Relaxed structures: P21/c La2SiO5(100) on P3221 SiO2(01-11)

2 cells of La2SiO5(100) on 3 of SiO2(01-11), with [01-1] along [10-1-1]; the film is strained by −2.4% and −2.5% in the plane and +2.9% along its normal. The learned potential PET-MAD placed the film on the substrate, for up to three pairs of terminations. DFT then relaxed up to 6 Å on each side of the interface, with the rest of the substrate held and the rest of the film rigid, and the same atoms of each slab alone.

The strained slab of P21/c La2SiO5(100) alone (48 La, 120 O and 24 Si atoms), relaxed in r2SCAN+rVV10:
192
Lattice="7.311 6.8404 0 -7.311 6.8404 0 0 0 38.4" pbc="T T F"
O 1.454 2.143 6.714
O -1.044 3.395 6.742
O -3.148 5.567 6.687
O 4.163 5.567 6.687
O -0.647 6.812 6.73
O 6.664 6.812 6.73
O 1.454 8.983 6.714
O -1.044 10.236 6.742
La -3.385 3.285 6.814
La -5.62 6.7 6.809
La 1.691 6.7 6.809
La -3.385 10.125 6.814
Si 0.397 3.193 7.402
Si -2.09 6.607 7.387
Si 5.221 6.607 7.387
Si 0.397 10.034 7.402
O 1.426 4.491 7.496
O -3.114 7.91 7.487
O 4.197 7.91 7.487
O 1.426 11.332 7.496
O 0.137 2.909 9.039
O -1.832 6.311 9.022
O 5.479 6.311 9.022
O 0.137 9.749 9.039
O -3.536 3.34 9.105
O -5.472 6.746 9.103
O 1.839 6.746 9.103
O -3.536 10.18 9.105
La -3.578 7.882 9.945
La 3.733 7.882 9.945
La 1.884 4.464 9.966
La 1.884 11.305 9.966
La 0.026 0.784 10.318
La -1.732 4.206 10.339
La 0.026 7.625 10.318
La -1.732 11.046 10.339
O -1.793 1.97 11.177
O 0.092 5.397 11.198
O -1.793 8.81 11.177
O 0.092 12.238 11.198
O 2.006 2.26 11.258
O -3.686 5.719 11.28
O 3.625 5.719 11.28
O 2.006 9.101 11.258
O 0.456 0.894 12.783
Si 1.603 2.066 12.837
O -2.23 4.255 12.802
O 0.456 7.734 12.783
Si 1.603 8.906 12.837
O -2.23 11.095 12.802
Si -3.284 5.508 12.859
Si 4.027 5.508 12.859
O 0.765 3.33 13.427
O 0.766 10.17 13.427
O -2.341 6.692 13.463
O 4.97 6.692 13.463
La -1.588 2.146 13.657
La -0.075 5.586 13.669
La -1.588 8.987 13.657
La -0.075 12.426 13.669
O -4.537 5.343 13.847
O 2.774 5.343 13.847
O -4.479 8.622 13.823
O 2.832 8.622 13.823
O -0.795 3.879 15.496
O -0.847 7.439 15.516
O 6.464 7.439 15.516
O -0.795 10.72 15.496
La 2.053 3.634 15.675
La -3.74 7.075 15.687
La 3.571 7.075 15.687
La 2.053 10.475 15.675
O -6.094 5.89 15.919
O 1.217 5.89 15.919
O -2.992 9.369 15.88
O 4.319 9.369 15.88
Si -2.048 3.713 16.483
O -3.104 4.965 16.54
O 4.207 4.965 16.54
Si -6.932 7.155 16.507
Si 0.379 7.155 16.507
Si -2.048 10.553 16.483
O 1.523 1.488 16.562
O 1.523 8.329 16.562
O -0.021 0.136 18.09
O -1.668 3.498 18.068
O 1.907 3.817 18.145
O -0.021 6.977 18.09
O -1.668 10.338 18.068
O 1.907 10.658 18.145
O -3.584 7.24 18.164
O 3.727 7.24 18.164
La -3.56 5.013 19.013
La 3.751 5.013 19.013
La -5.418 8.435 19.042
La 1.893 8.435 19.042
La 0.088 4.735 19.354
La -1.772 8.159 19.383
La 5.539 8.159 19.383
La 0.088 11.575 19.354
O -1.746 5.935 20.228
O 5.565 5.935 20.228
O 0.071 2.516 20.251
O -5.313 6.197 20.304
O 1.998 6.197 20.304
O 0.071 9.356 20.251
O -3.662 9.675 20.325
O 3.649 9.675 20.325
O 0.456 4.845 21.834
O 0.456 11.685 21.834
Si -5.708 6.016 21.888
Si 1.603 6.016 21.888
O -2.23 8.205 21.854
O 5.081 8.205 21.854
Si -3.284 9.459 21.911
Si 4.027 9.459 21.911
O -2.341 3.803 22.515
O -6.545 7.28 22.479
O 0.765 7.28 22.479
O -2.341 10.643 22.515
La -0.075 2.696 22.721
La -1.588 6.097 22.708
La 5.723 6.097 22.708
La -0.075 9.537 22.721
O -4.479 5.733 22.875
O 2.832 5.733 22.875
O -4.537 9.294 22.898
O 2.774 9.294 22.898
O -0.795 0.99 24.547
O -0.795 7.83 24.547
O -0.847 4.549 24.567
O -0.847 11.389 24.567
La -3.74 4.185 24.738
La 3.571 4.185 24.738
La -5.258 7.585 24.726
La 2.053 7.585 24.726
O -2.992 6.48 24.931
O 4.319 6.48 24.931
O 1.217 3.001 24.97
O 1.217 9.841 24.97
Si -2.048 7.664 25.535
Si 5.263 7.664 25.535
Si 0.379 4.265 25.558
O -5.788 5.439 25.613
O 1.523 5.439 25.613
O -3.104 8.915 25.591
O 4.207 8.915 25.591
Si 0.379 11.106 25.558
O -0.031 4.072 27.127
O -1.641 7.456 27.104
O 5.67 7.456 27.104
O -0.031 10.913 27.127
O -3.543 4.359 27.201
O 3.768 4.359 27.201
O -5.416 7.77 27.183
O 1.895 7.77 27.183
La -5.347 5.547 28.082
La 1.964 5.547 28.082
La -3.608 8.967 28.061
La 3.703 8.967 28.061
La 0.099 1.865 28.418
La -1.754 5.29 28.441
La 5.557 5.29 28.441
La 0.099 8.706 28.418
O -1.796 2.979 29.298
O 1.831 3.423 29.337
O 0.144 6.414 29.301
O -1.796 9.82 29.298
O 1.831 10.263 29.337
O 0.144 13.255 29.301
O -3.486 6.863 29.354
O 3.825 6.863 29.354
O 0.551 1.84 30.878
O -2.223 5.254 30.885
O 5.088 5.254 30.885
O 0.551 8.68 30.878
Si 1.571 3.139 30.974
Si -3.227 6.566 30.989
Si 4.084 6.566 30.989
Si 1.571 9.979 30.974
O 3.018 2.923 31.61
La -1.95 3.049 31.59
O -4.674 6.354 31.625
O 2.637 6.353 31.625
La 0.299 6.478 31.598
O 3.018 9.763 31.61
La -1.95 9.889 31.59
La 0.299 13.318 31.598
O 0.527 4.198 31.655
O -2.177 7.609 31.681
O 5.135 7.609 31.681
O 0.527 11.038 31.655
